Relaxed point defects in TlYB2O6 (R-3)

Each is one defect in a periodic cell, named by the atoms that it adds and removes. Nearby atoms may have rearranged, and its site needn't be the most stable one. Unless it was free, the lattice is the bulk crystal's, which may come from another functional.

One O vacancy (B16O47Tl8Y8), loosely relaxed in r2SCAN:
79
Lattice="-4.9789 -8.6237 0 -9.9578 0 0 -4.9789 -2.8746 -10.9161" pbc="T T T"
Tl -4.991 -2.905 -10.887
B -10.005 -5.732 -9.658
B -12.433 -10.059 -9.554
B -17.468 -9.997 -9.612
O -13.808 -10.029 -9.618
O -8.888 -9.991 -9.586
O -16.786 -8.8 -9.566
O -14.3 -6.957 -9.556
O -9.273 -6.896 -9.619
O -11.376 -5.774 -9.583
B -14.956 -5.749 -9.568
O -6.378 -5.707 -9.591
O -9.36 -4.521 -9.609
O -11.786 -2.56 -9.578
O -11.733 -8.87 -9.511
O -14.257 -4.558 -9.474
O -6.767 -2.63 -9.453
Y -9.915 -8.468 -8.266
Y -12.361 -4.281 -8.269
Y -14.96 -8.683 -8.183
Y -7.623 -4.361 -8.237
O -8.706 -2.925 -6.993
O -3.774 -2.705 -6.999
O -13.318 -8.166 -6.871
O -11.15 -7.162 -6.857
O -8.242 -6.062 -6.881
O -15.74 -10.345 -6.824
O -8.215 -8.44 -6.788
O -16.109 -7.241 -6.796
B -7.527 -7.234 -6.78
B -12.541 -7.065 -6.827
O -13.144 -5.804 -6.778
O -5.837 -4.111 -6.756
B -4.877 -3.287 -6.821
B -10.037 -2.916 -6.8
O -10.765 -4.095 -6.727
Tl -12.02 -10.045 -5.752
Tl -17.356 -10.023 -5.36
Tl -14.914 -5.921 -5.394
Tl -10.005 -5.798 -5.417
O -6.785 -5.587 -4.181
B -12.465 -4.31 -4.158
O -3.89 -4.241 -4.231
O -9.185 -1.23 -4.169
B -14.838 -8.689 -4.124
B -9.859 -8.603 -4.054
O -6.268 -8.622 -4.065
O -9.102 -7.453 -4.146
O -11.829 -5.529 -4.087
O -8.855 -4.397 -4.129
B -7.467 -4.375 -4.103
O -11.728 -3.143 -4.085
O -4.248 -1.223 -4.134
O -14.176 -7.47 -4.035
O -11.19 -8.561 -3.859
O -6.828 -3.208 -3.888
Y -9.827 -2.836 -2.803
Y -12.427 -7.216 -2.682
Y -7.377 -7.185 -2.714
Y -5.014 -2.876 -2.735
O -8.101 -8.851 -1.351
O -8.543 -5.779 -1.371
O -10.562 -4.504 -1.399
O -11.041 -1.471 -1.36
O -13.103 -8.861 -1.27
O -10.655 -6.877 -1.31
O -5.643 -6.931 -1.282
O -13.538 -5.726 -1.345
B -9.92 -5.714 -1.34
B -4.955 -5.734 -1.277
O -5.654 -4.549 -1.316
O -3.193 -2.606 -1.347
O -6.083 -1.485 -1.269
B -2.461 -1.441 -1.332
O -8.19 -2.611 -1.247
B -7.46 -1.445 -1.243
Tl -9.951 -8.567 -0.061
Tl -12.37 -4.281 -0.09
Tl -7.514 -4.352 -0.007

One O vacancy (B16O47Tl8Y8, charge +1, atomic moments summing to 0.8 μB), loosely relaxed in r2SCAN:
79
Lattice="-4.9789 -8.6237 0 -9.9578 0 0 -4.9789 -2.8746 -10.9161" pbc="T T T"
Tl -14.937 -2.894 -10.887
B -9.974 -5.723 -9.674
B -17.452 -10.015 -9.616
O -13.802 -10.038 -9.582
O -8.872 -9.995 -9.599
O -16.767 -8.818 -9.573
O -14.269 -6.945 -9.552
O -9.249 -6.892 -9.639
O -11.344 -5.764 -9.619
B -14.942 -5.744 -9.555
O -6.365 -5.722 -9.566
O -9.327 -4.514 -9.601
O -11.777 -2.582 -9.578
B -12.426 -10.047 -9.538
O -11.731 -8.852 -9.504
O -14.256 -4.545 -9.456
O -6.746 -2.61 -9.433
Y -9.883 -8.458 -8.3
Y -12.34 -4.319 -8.281
Y -14.959 -8.653 -8.202
Y -7.581 -4.35 -8.233
O -3.71 -2.715 -7.013
O -11.116 -7.19 -6.856
O -8.218 -6.045 -6.869
O -8.648 -2.937 -6.883
O -15.67 -10.317 -6.795
O -8.189 -8.426 -6.797
O -13.259 -8.248 -6.824
O -16.084 -7.222 -6.784
B -7.506 -7.218 -6.774
B -12.501 -7.114 -6.81
O -13.141 -5.874 -6.799
B -4.807 -3.305 -6.819
B -10.005 -2.899 -6.767
O -10.729 -4.076 -6.745
O -5.841 -4.013 -6.713
Tl -12.365 -10.053 -5.501
Tl -17.355 -10.01 -5.377
Tl -14.919 -5.917 -5.379
Tl -9.984 -5.787 -5.423
O -3.894 -4.249 -4.276
O -6.792 -5.568 -4.159
B -12.469 -4.308 -4.187
O -4.318 -1.238 -4.224
B -14.884 -8.677 -4.089
B -9.91 -8.617 -4.139
O -9.158 -7.464 -4.131
O -11.819 -5.518 -4.104
O -8.856 -4.368 -4.105
B -7.472 -4.36 -4.119
O -11.754 -3.13 -4.099
O -9.249 -1.246 -4.126
O -11.266 -8.555 -4.014
O -6.303 -8.61 -4.044
O -14.181 -7.492 -4.031
O -6.804 -3.181 -3.979
Y -9.9 -2.869 -2.752
Y -4.986 -2.885 -2.752
Y -12.423 -7.196 -2.684
Y -7.422 -7.176 -2.706
O -13.55 -5.721 -1.375
O -10.584 -4.53 -1.369
O -5.668 -4.548 -1.353
O -3.19 -2.614 -1.357
O -13.107 -8.858 -1.298
O -8.115 -8.857 -1.348
O -10.652 -6.905 -1.32
O -5.659 -6.93 -1.296
O -8.557 -5.781 -1.34
B -9.93 -5.735 -1.318
B -4.969 -5.736 -1.305
O -8.184 -2.612 -1.285
O -11.049 -1.472 -1.324
O -6.08 -1.466 -1.338
B -7.459 -1.441 -1.285
B -2.469 -1.44 -1.319
Tl -12.383 -4.287 -0.07
Tl -9.951 -8.581 -0.045
Tl -7.498 -4.34 -0.015

One O vacancy (B32O95Tl16Y16, charge +2), relaxed in r2SCAN:
159
Lattice="9.9578 -5.7492 -5.458 0 11.4983 -5.458 9.9578 5.7492 5.458" pbc="T T T"
B 9.951 2.892 -9.547
O 10.644 4.088 -9.463
B 7.512 7.211 -9.518
O 8.251 6.048 -9.383
O 11.276 5.921 -7.04
B 9.969 -2.865 -6.773
O 9.287 -1.664 -6.794
O 11.704 0.323 -6.785
O 8.846 1.442 -6.791
B 7.459 1.456 -6.77
B 12.396 1.515 -6.785
O 6.793 2.66 -6.788
O 11.704 2.723 -6.803
O 14.21 4.582 -6.775
B 10.176 5.346 -6.835
O 6.375 5.736 -6.752
B 4.983 5.757 -6.765
B 14.923 5.762 -6.761
O 4.319 6.958 -6.79
O 14.243 6.966 -6.791
O 6.819 8.763 -6.788
O 11.751 8.842 -6.81
O 16.732 8.884 -6.807
O 8.91 9.915 -6.807
O 3.882 10.036 -6.814
B 7.533 9.954 -6.781
B 12.455 10.04 -6.79
O 13.829 10.027 -6.816
B 2.5 10.057 -6.777
B 17.44 10.065 -6.754
O 9.099 4.716 -6.709
Tl 0.01 11.483 -5.458
Tl 9.935 2.742 -5.369
Tl 12.521 7.257 -5.404
Tl 7.334 7.161 -5.329
O 11.035 4.381 -4.299
O 10.537 7.357 -4.346
O 11.09 -4.279 -4.186
O 10.652 -1.2 -4.163
O 13.564 0.02 -4.155
B 12.42 4.322 -4.218
O 3.576 8.646 -4.196
O 8.543 8.633 -4.164
B 9.926 8.594 -4.236
O 15.649 9.818 -4.163
O 8.188 -3.082 -4.06
O 8.596 0.02 -4.11
B 9.965 -0.002 -4.126
O 5.684 1.178 -4.125
O 8.118 3.099 -4.097
O 13.079 3.122 -4.133
O 6.069 4.335 -4.1
B 7.44 4.301 -4.137
O 16.037 4.336 -4.127
O 3.171 5.496 -4.123
O 8.158 5.488 -4.126
O 13.124 5.51 -4.139
O 15.604 7.431 -4.111
B 4.95 8.624 -4.143
B 14.943 8.635 -4.142
O 13.57 8.675 -4.066
O 18.528 8.662 -4.075
O 5.661 9.799 -4.103
O 10.653 9.753 -4.132
O 3.189 11.747 -4.13
O 8.154 11.717 -4.149
O 13.131 11.728 -4.134
O 16.095 12.929 -4.073
O 10.688 1.16 -4.036
O 5.591 7.415 -4.036
Y 10.071 -2.789 -2.87
Y 9.967 5.743 -2.756
Y 2.614 10.026 -2.821
Y 17.324 10.049 -2.772
Y 7.444 1.402 -2.712
Y 12.509 1.436 -2.714
Y 4.925 5.732 -2.698
Y 14.931 5.741 -2.727
Y 7.465 10.081 -2.721
Y 12.423 10.089 -2.726
O 6.853 -0.348 -1.38
O 11.761 -0.268 -1.386
O 4.29 1.661 -1.369
O 9.247 1.679 -1.354
O 1.391 2.885 -1.37
O 11.335 2.854 -1.391
O 4.319 4.049 -1.35
O 9.281 4.068 -1.401
O 14.268 4.076 -1.351
O 11.749 5.983 -1.398
O 16.729 6.016 -1.366
O 8.835 7.158 -1.405
B 12.44 7.178 -1.352
O 13.818 7.17 -1.356
O 3.816 7.259 -1.4
O 6.792 8.392 -1.358
O 11.744 8.368 -1.41
O 9.24 10.308 -1.352
O 14.26 10.313 -1.385
O 6.339 11.5 -1.363
O 9.267 12.699 -1.355
O 1.829 -0.238 -1.345
O 16.787 -0.22 -1.302
O 14.252 1.696 -1.327
O 19.229 1.695 -1.333
B 4.992 2.844 -1.318
O 6.368 2.828 -1.329
B 9.956 2.864 -1.349
B 14.955 2.884 -1.31
O 16.33 2.862 -1.347
O 6.736 6.003 -1.349
B 7.454 7.181 -1.341
B 9.935 11.496 -1.318
O 11.315 11.477 -1.347
O 11.744 14.626 -1.341
O 8.864 15.785 -1.315
Tl 5.014 -0.016 -0.037
Tl 9.969 -0.011 -0.02
Tl 14.942 0.014 -0.014
Tl 2.518 4.333 -0.049
Tl 7.485 4.312 -0.018
Tl 12.442 4.306 -0.016
Tl 17.422 4.317 -0.013
Tl 4.988 8.617 0.003
Tl 9.944 8.606 -0.023
Tl 14.912 8.617 0.004
Tl 7.474 12.947 -0.001
Tl 12.413 12.914 -0.023
B 2.515 1.448 1.277
O 6.099 1.429 1.319
B 7.481 1.425 1.29
O 11.076 1.44 1.341
B 12.455 1.433 1.305
O 3.196 2.643 1.338
O 8.175 2.613 1.336
O 13.158 2.618 1.341
O 10.629 4.537 1.324
O 15.615 4.541 1.33
O 5.668 4.554 1.346
B 9.957 5.741 1.294
B 14.934 5.743 1.298
B 4.987 5.75 1.306
O 8.579 5.761 1.334
O 13.557 5.76 1.33
O 10.662 6.926 1.317
O 8.135 8.862 1.338
O 13.101 8.856 1.329
B 7.46 10.064 1.302
O 11.048 10.076 1.324
B 12.425 10.058 1.299
O 8.161 11.253 1.334
O 5.676 6.944 1.362
O 10.625 13.191 1.362
Y 5.005 2.87 2.707
Y 9.96 2.871 2.718
Y 14.943 2.873 2.715
Y 7.487 7.187 2.731
Y 12.438 7.173 2.711
Y 9.948 11.49 2.709
